Relaxed structures: I4/mmm Pa(101) on Fm-3m Cu(100)

5 cells of Pa(101) on 8 of Cu(100), with [10-1] along [011]; the film is strained by +3.2% and +0.1% in the plane and −1.9% along its normal. The learned potential PET-MAD placed the film on the substrate, for up to three pairs of terminations. DFT then relaxed up to 6 Å on each side of the interface, with the rest of the substrate held and the rest of the film rigid, and the same atoms of each slab alone.

The interface (Cu56Pa25), relaxed in r2SCAN+rVV10:
81
Lattice="-5.0479 0 0 -2.5239 -10.0957 0 0 0 35.84" pbc="T T F"
Cu -5.048 -7.573 6.612
Cu -2.524 -7.573 6.612
Cu -5.048 -5.049 6.612
Cu -2.524 -5.049 6.612
Cu -5.048 -2.525 6.612
Cu -2.524 -2.525 6.612
Cu -2.524 -0.001 6.612
Cu 0 -0.001 6.612
Cu -6.311 -8.835 8.33
Cu -3.787 -8.835 8.33
Cu -6.311 -6.311 8.33
Cu -3.787 -6.311 8.33
Cu -3.787 -3.787 8.33
Cu -1.263 -3.787 8.33
Cu -3.787 -1.263 8.33
Cu -1.263 -1.263 8.33
Cu -5.047 -7.571 10.108
Cu -2.523 -7.571 10.108
Cu -5.047 -5.047 10.108
Cu -2.523 -5.047 10.108
Cu -5.047 -2.523 10.108
Cu -2.523 -2.523 10.108
Cu -2.523 0.001 10.108
Cu 0.001 0.001 10.108
Cu -6.31 -8.834 11.862
Cu -3.786 -8.834 11.862
Cu -6.31 -6.31 11.862
Cu -3.786 -6.31 11.862
Cu -3.786 -3.786 11.862
Cu -1.262 -3.786 11.862
Cu -3.786 -1.262 11.862
Cu -1.262 -1.262 11.862
Cu -5.045 -5.051 13.645
Cu -2.522 -5.051 13.647
Cu -5.046 -2.523 13.643
Cu -2.526 -2.521 13.645
Cu -5.05 -10.093 13.652
Cu -2.528 -10.091 13.65
Cu -5.05 -7.575 13.651
Cu -2.523 -7.576 13.652
Cu -6.315 -8.842 15.449
Cu -3.792 -8.824 15.44
Cu -6.302 -6.306 15.418
Cu -3.784 -6.319 15.444
Cu -3.782 -3.789 15.404
Cu -1.256 -3.784 15.432
Cu -3.794 -1.253 15.436
Cu -1.263 -1.273 15.415
Cu -2.495 -7.55 17.23
Cu -5.032 -5.041 17.227
Cu -2.523 -5.032 17.214
Cu -5.026 -2.533 17.222
Cu -2.542 -2.531 17.216
Cu -2.502 -0.022 17.217
Cu -0.057 -0.015 17.241
Cu -5.082 -7.564 17.254
Pa -6.323 -6.03 19.609
Pa -3.778 -3.872 19.606
Pa -1.274 -1.745 19.628
Pa -6.287 -9.749 19.681
Pa -3.743 -8.201 19.661
Pa -6.022 -3.931 21.949
Pa -3.506 -10.02 21.998
Pa -6.035 -7.896 21.974
Pa -3.506 -5.925 21.961
Pa -3.507 -1.936 21.969
Pa -5.517 -9.953 24.379
Pa -2.993 -7.934 24.379
Pa -5.517 -5.915 24.379
Pa -2.993 -3.896 24.379
Pa -0.469 -1.877 24.379
Pa -2.654 -9.973 26.841
Pa -5.178 -7.954 26.841
Pa -2.654 -5.935 26.841
Pa -5.178 -3.916 26.841
Pa -2.654 -1.897 26.841
Pa -5.196 -9.954 29.192
Pa -2.673 -7.935 29.192
Pa -5.196 -5.916 29.192
Pa -2.672 -3.897 29.192
Pa -5.196 -1.877 29.192

The strained slab of I4/mmm Pa(101) alone (Pa25), relaxed in r2SCAN+rVV10:
25
Lattice="-5.0479 0 0 -2.5239 -10.0957 0 0 0 24" pbc="T T F"
Pa -6.645 -9.987 7.515
Pa -4.037 -7.976 7.526
Pa -1.559 -5.983 7.529
Pa -4.111 -3.96 7.516
Pa -1.538 -1.945 7.515
Pa -6.25 -7.982 9.845
Pa -3.725 -1.916 9.842
Pa -3.736 -10.003 9.85
Pa -3.728 -5.952 9.855
Pa -1.21 -3.937 9.85
Pa -5.723 -9.996 12.266
Pa -3.199 -7.977 12.266
Pa -5.723 -5.957 12.266
Pa -3.199 -3.938 12.266
Pa -0.675 -1.919 12.266
Pa -2.86 -10.016 14.728
Pa -5.383 -7.997 14.728
Pa -2.86 -5.978 14.728
Pa -5.383 -3.958 14.728
Pa -2.86 -1.939 14.728
Pa -5.402 -9.996 17.079
Pa -2.878 -7.977 17.079
Pa -5.402 -5.958 17.079
Pa -2.878 -3.939 17.079
Pa -5.402 -1.92 17.079
